Relaxed structures: P63mc CdBr2(0001) [4H polytype] on R-3m RbHoSe2(10-14)

12 cells of CdBr2(0001) on 4 of RbHoSe2(10-14), with [5-1-40] along [3-2-1-1]; the film is strained by −2.0% and −4.6% in the plane and +3.5% along its normal. The learned potential PET-MAD placed the film on the substrate, for up to three pairs of terminations. DFT then relaxed up to 6 Å on each side of the interface, with the rest of the substrate held and the rest of the film rigid, and the same atoms of each slab alone.

The interface (96 Br, 48 Cd, 24 Ho, 24 Rb and 48 Se atoms), relaxed in r2SCAN+rVV10:
240
Lattice="4.1762 9.2543 0 -12.5285 9.2543 0 0 0 56" pbc="T T F"
Se 0.001 2.468 6.989
Rb -10.435 8.978 6.978
Rb -6.259 8.978 6.978
Rb -2.083 8.978 6.978
Rb 2.093 8.978 6.978
Se -8.351 11.723 6.989
Se -4.175 11.723 6.989
Se 0.001 11.723 6.989
Se -8.353 6.285 7.438
Se -4.177 6.285 7.438
Se 0 6.285 7.438
Se -8.353 15.54 7.438
Ho -2.09 4.283 7.476
Ho -10.442 13.538 7.476
Ho -6.266 13.538 7.476
Ho -2.09 13.538 7.476
Se -2.089 4.351 10.235
Se -10.441 13.605 10.235
Se -6.265 13.605 10.235
Se -2.089 13.605 10.235
Rb 0.001 1.654 10.305
Ho -8.354 6.362 10.322
Ho -4.178 6.362 10.322
Ho -0.002 6.362 10.322
Rb -8.352 10.908 10.305
Rb -4.176 10.908 10.305
Rb 0.001 10.908 10.305
Ho -8.354 15.617 10.322
Se -10.442 8.289 10.53
Se -6.266 8.289 10.53
Se -2.089 8.289 10.53
Se 2.087 8.289 10.53
Se -8.352 6.275 13.232
Se -4.176 6.275 13.232
Se 0 6.275 13.232
Se -8.352 15.529 13.232
Rb -2.088 3.6 13.452
Ho -10.441 8.228 13.452
Ho -6.264 8.228 13.452
Ho -2.088 8.228 13.452
Ho 2.088 8.228 13.452
Rb -10.441 12.855 13.452
Rb -6.264 12.855 13.452
Rb -2.088 12.855 13.452
Se 0 0.926 13.673
Se -8.352 10.18 13.673
Se -4.176 10.18 13.673
Se 0 10.18 13.673
Se -10.441 8.159 16.319
Se -6.264 8.159 16.319
Se -2.088 8.159 16.319
Se 2.088 8.16 16.319
Ho 0 0.858 16.539
Rb -4.176 5.485 16.539
Rb 0 5.485 16.539
Ho -8.352 10.112 16.539
Ho -4.176 10.112 16.539
Ho 0 10.112 16.539
Rb -8.352 14.739 16.539
Rb -4.176 14.739 16.539
Se -2.088 2.811 16.76
Se -10.441 12.065 16.76
Se -6.264 12.065 16.76
Se -2.088 12.065 16.76
Se 0 0.79 19.424
Se -8.352 10.042 19.436
Se -4.174 10.046 19.439
Se 0.005 10.049 19.441
Ho -2.087 2.71 19.634
Rb -2.078 7.418 19.639
Ho -10.435 11.961 19.639
Ho -6.266 11.956 19.638
Ho -2.085 11.955 19.642
Rb -6.259 16.658 19.643
Se -4.177 4.699 19.732
Se 0.007 4.691 19.74
Rb -6.26 7.418 19.667
Rb 2.079 7.409 19.659
Se -8.352 13.949 19.743
Se -4.172 13.947 19.738
Se -2.087 2.79 22.506
Ho -4.169 4.771 22.451
Ho 0.011 4.752 22.47
Se -10.434 12.022 22.51
Se -6.267 12.024 22.505
Se -2.079 12.043 22.519
Ho -8.354 14.003 22.475
Ho -4.177 14.005 22.459
Rb -0.007 0.078 22.855
Se -2.068 6.582 22.886
Se 2.092 6.559 22.946
Se -6.269 15.812 22.921
Se -6.266 6.562 22.956
Rb -8.346 9.32 23.036
Rb -4.157 9.353 23.062
Rb 0.005 9.363 23.113
Br -8.408 14.705 26.236
Br -2.894 2.358 26.342
Br 0.578 3.943 26.25
Br -5.963 4.674 26.344
Br -9.066 7.029 26.325
Br 0.937 7.784 26.348
Br -5.624 8.56 26.337
Br -12.229 9.316 26.312
Br -2.158 10.05 26.326
Br -8.757 10.85 26.274
Br -5.256 12.4 26.27
Br -2.552 6.212 26.422
Cd -0.661 2.12 27.919
Cd 3.177 7.488 27.908
Cd -6.547 10.605 27.94
Cd -3.08 12.141 27.941
Cd -9.706 12.924 27.853
Cd -6.208 14.443 27.878
Cd -3.8 4.408 28.037
Cd -0.331 5.95 27.978
Cd -6.91 6.717 27.969
Cd -3.432 8.26 28.024
Cd -10.004 9.039 27.97
Cd 0.056 9.801 28.02
Br 1.911 5.676 29.536
Br -10.956 11.114 29.513
Br -7.504 12.645 29.515
Br -7.151 16.473 29.534
Br -1.56 4.112 29.613
Br -4.747 6.469 29.642
Br -1.22 7.995 29.64
Br -7.814 8.798 29.59
Br 2.303 9.534 29.576
Br -4.349 10.338 29.583
Br -0.897 11.835 29.618
Br -4.042 14.167 29.575
Br -2.845 2.299 32.768
Br 0.635 3.842 32.768
Br -5.978 4.613 32.768
Br -2.497 6.155 32.768
Br -9.11 6.926 32.768
Br 0.983 7.698 32.768
Br -5.63 8.469 32.768
Br -12.242 9.24 32.768
Br -2.149 10.011 32.768
Br -8.762 10.782 32.768
Br -5.281 12.325 32.768
Br -8.414 14.638 32.768
Cd -1.571 4.108 34.403
Cd 1.909 5.651 34.403
Cd -4.703 6.422 34.403
Cd -1.223 7.964 34.403
Cd -7.835 8.735 34.403
Cd 2.257 9.507 34.403
Cd -4.355 10.278 34.403
Cd -10.967 11.049 34.403
Cd -0.875 11.82 34.403
Cd -7.487 12.591 34.403
Cd -4.007 14.134 34.403
Cd -7.139 16.447 34.403
Br -0.644 2.059 36.041
Br -3.776 4.373 36.041
Br -0.296 5.915 36.041
Br -6.908 6.686 36.041
Br 3.184 7.457 36.041
Br -3.428 8.229 36.041
Br -10.04 9 36.041
Br 0.052 9.771 36.041
Br -6.56 10.542 36.041
Br -3.08 12.085 36.041
Br -9.692 12.856 36.041
Br -6.212 14.398 36.041
Br -2.85 2.324 39.297
Br 0.63 3.866 39.297
Br -5.982 4.637 39.297
Br -2.502 6.18 39.297
Br -9.114 6.951 39.297
Br 0.978 7.722 39.297
Br -5.634 8.493 39.297
Br -12.246 9.264 39.297
Br -2.154 10.036 39.297
Br -8.766 10.807 39.297
Br -5.286 12.349 39.297
Br -8.418 14.663 39.297
Cd -0.645 2.056 40.933
Cd -3.777 4.37 40.933
Cd -0.297 5.912 40.933
Cd -6.909 6.683 40.933
Cd 3.183 7.455 40.933
Cd -3.429 8.226 40.933
Cd -10.041 8.997 40.933
Cd 0.051 9.768 40.933
Cd -6.561 10.539 40.933
Cd -3.081 12.082 40.933
Cd -9.693 12.853 40.933
Cd -6.213 14.395 40.933
Br -1.573 4.107 42.57
Br 1.907 5.649 42.57
Br -4.705 6.42 42.57
Br -1.225 7.963 42.57
Br -7.837 8.734 42.57
Br 2.255 9.505 42.57
Br -4.357 10.277 42.57
Br -10.969 11.048 42.57
Br -0.877 11.819 42.57
Br -7.489 12.59 42.57
Br -4.009 14.132 42.57
Br -7.141 16.446 42.57
Br -2.839 2.266 45.779
Br 0.641 3.808 45.779
Br -5.971 4.579 45.779
Br -2.491 6.122 45.779
Br -9.104 6.893 45.779
Br 0.989 7.664 45.779
Br -5.624 8.435 45.779
Br -12.236 9.206 45.779
Br -2.143 9.978 45.779
Br -8.756 10.749 45.779
Br -5.276 12.291 45.779
Br -8.408 14.605 45.779
Cd -1.565 4.078 47.406
Cd 1.915 5.621 47.406
Cd -4.697 6.392 47.406
Cd -1.217 7.934 47.406
Cd -7.829 8.705 47.406
Cd 2.263 9.476 47.406
Cd -4.349 10.248 47.406
Cd -10.961 11.019 47.406
Cd -0.869 11.79 47.406
Cd -7.481 12.561 47.406
Cd -4.001 14.104 47.406
Cd -7.133 16.417 47.406
Br -0.639 2.032 49.038
Br -3.772 4.346 49.038
Br -0.292 5.888 49.038
Br -6.904 6.659 49.038
Br 3.189 7.43 49.038
Br -3.424 8.202 49.038
Br -10.036 8.973 49.038
Br 0.056 9.744 49.038
Br -6.556 10.515 49.038
Br -3.076 12.057 49.038
Br -9.688 12.829 49.038
Br -6.208 14.371 49.038

The strained slab of P63mc CdBr2(0001) [4H polytype] alone (96 Br and 48 Cd atoms), relaxed in r2SCAN+rVV10:
144
Lattice="4.1762 9.2543 0 -12.5285 9.2543 0 0 0 35.84" pbc="T T F"
Br -2.825 2.401 6.571
Br 0.655 3.944 6.568
Br -5.954 4.715 6.567
Br -2.479 6.256 6.572
Br -9.085 7.03 6.565
Br 1.002 7.798 6.571
Br -5.604 8.57 6.568
Br -12.22 9.341 6.568
Br -2.127 10.112 6.57
Br -8.74 10.88 6.565
Br -5.258 12.426 6.565
Br -8.392 14.739 6.568
Cd -0.616 2.133 8.203
Cd -3.75 4.447 8.203
Cd -0.269 5.988 8.204
Cd -6.88 6.762 8.2
Cd 3.211 7.531 8.201
Cd -3.402 8.305 8.206
Cd -10.014 9.072 8.198
Cd 0.078 9.845 8.201
Cd -6.532 10.616 8.197
Cd -3.052 12.159 8.198
Cd -9.665 12.928 8.199
Cd -6.184 14.473 8.197
Br -1.545 4.173 9.828
Br 1.937 5.717 9.825
Br -4.677 6.488 9.828
Br -1.195 8.03 9.828
Br -7.808 8.804 9.823
Br 2.284 9.572 9.825
Br -4.328 10.346 9.824
Br -10.939 11.114 9.824
Br -0.85 11.887 9.827
Br -7.459 12.657 9.822
Br -3.979 14.202 9.823
Br -7.113 16.513 9.824
Br -2.829 2.303 13.006
Br 0.651 3.846 13.006
Br -5.961 4.617 13.006
Br -2.481 6.159 13.006
Br -9.093 6.93 13.006
Br 0.999 7.701 13.006
Br -5.613 8.473 13.006
Br -12.225 9.244 13.006
Br -2.133 10.015 13.006
Br -8.745 10.786 13.006
Br -5.265 12.329 13.006
Br -8.397 14.642 13.006
Cd -1.555 4.112 14.64
Cd 1.925 5.655 14.64
Cd -4.687 6.426 14.64
Cd -1.207 7.968 14.64
Cd -7.819 8.739 14.64
Cd 2.273 9.511 14.64
Cd -4.339 10.282 14.64
Cd -10.951 11.053 14.64
Cd -0.859 11.824 14.64
Cd -7.471 12.595 14.64
Cd -3.991 14.138 14.64
Cd -7.123 16.451 14.64
Br -0.628 2.063 16.279
Br -3.76 4.377 16.279
Br -0.28 5.919 16.279
Br -6.892 6.69 16.279
Br 3.201 7.461 16.279
Br -3.412 8.232 16.279
Br -10.024 9.004 16.279
Br 0.068 9.775 16.279
Br -6.544 10.546 16.279
Br -3.064 12.088 16.279
Br -9.676 12.86 16.279
Br -6.196 14.402 16.279
Br -2.833 2.327 19.535
Br 0.647 3.87 19.535
Br -5.965 4.641 19.535
Br -2.485 6.184 19.535
Br -9.098 6.955 19.535
Br 0.995 7.726 19.535
Br -5.618 8.497 19.535
Br -12.23 9.268 19.535
Br -2.137 10.039 19.535
Br -8.75 10.811 19.535
Br -5.27 12.353 19.535
Br -8.402 14.667 19.535
Cd -0.628 2.06 21.17
Cd -3.76 4.374 21.17
Cd -0.28 5.916 21.17
Cd -6.893 6.687 21.17
Cd 3.2 7.459 21.17
Cd -3.413 8.23 21.17
Cd -10.025 9.001 21.17
Cd 0.068 9.772 21.17
Cd -6.545 10.543 21.17
Cd -3.065 12.086 21.17
Cd -9.677 12.857 21.17
Cd -6.197 14.399 21.17
Br -1.557 4.111 22.808
Br 1.924 5.653 22.808
Br -4.689 6.424 22.808
Br -1.209 7.967 22.808
Br -7.821 8.738 22.808
Br 2.272 9.509 22.808
Br -4.341 10.28 22.808
Br -10.953 11.052 22.808
Br -0.861 11.823 22.808
Br -7.473 12.594 22.808
Br -3.993 14.136 22.808
Br -7.125 16.45 22.808
Br -2.823 2.269 26.017
Br 0.657 3.812 26.017
Br -5.955 4.583 26.017
Br -2.475 6.125 26.017
Br -9.087 6.897 26.017
Br 1.005 7.668 26.017
Br -5.607 8.439 26.017
Br -12.22 9.21 26.017
Br -2.127 9.981 26.017
Br -8.739 10.753 26.017
Br -5.259 12.295 26.017
Br -8.391 14.608 26.017
Cd -1.549 4.082 27.643
Cd 1.932 5.624 27.643
Cd -4.681 6.396 27.643
Cd -1.201 7.938 27.643
Cd -7.813 8.709 27.643
Cd 2.28 9.48 27.643
Cd -4.333 10.252 27.643
Cd -10.945 11.023 27.643
Cd -0.853 11.794 27.643
Cd -7.465 12.565 27.643
Cd -3.985 14.107 27.643
Cd -7.117 16.421 27.643
Br -0.623 2.036 29.275
Br -3.755 4.349 29.275
Br -0.275 5.892 29.275
Br -6.888 6.663 29.275
Br 3.205 7.434 29.275
Br -3.407 8.206 29.275
Br -10.02 8.977 29.275
Br 0.073 9.748 29.275
Br -6.54 10.519 29.275
Br -3.059 12.061 29.275
Br -9.672 12.833 29.275
Br -6.191 14.375 29.275
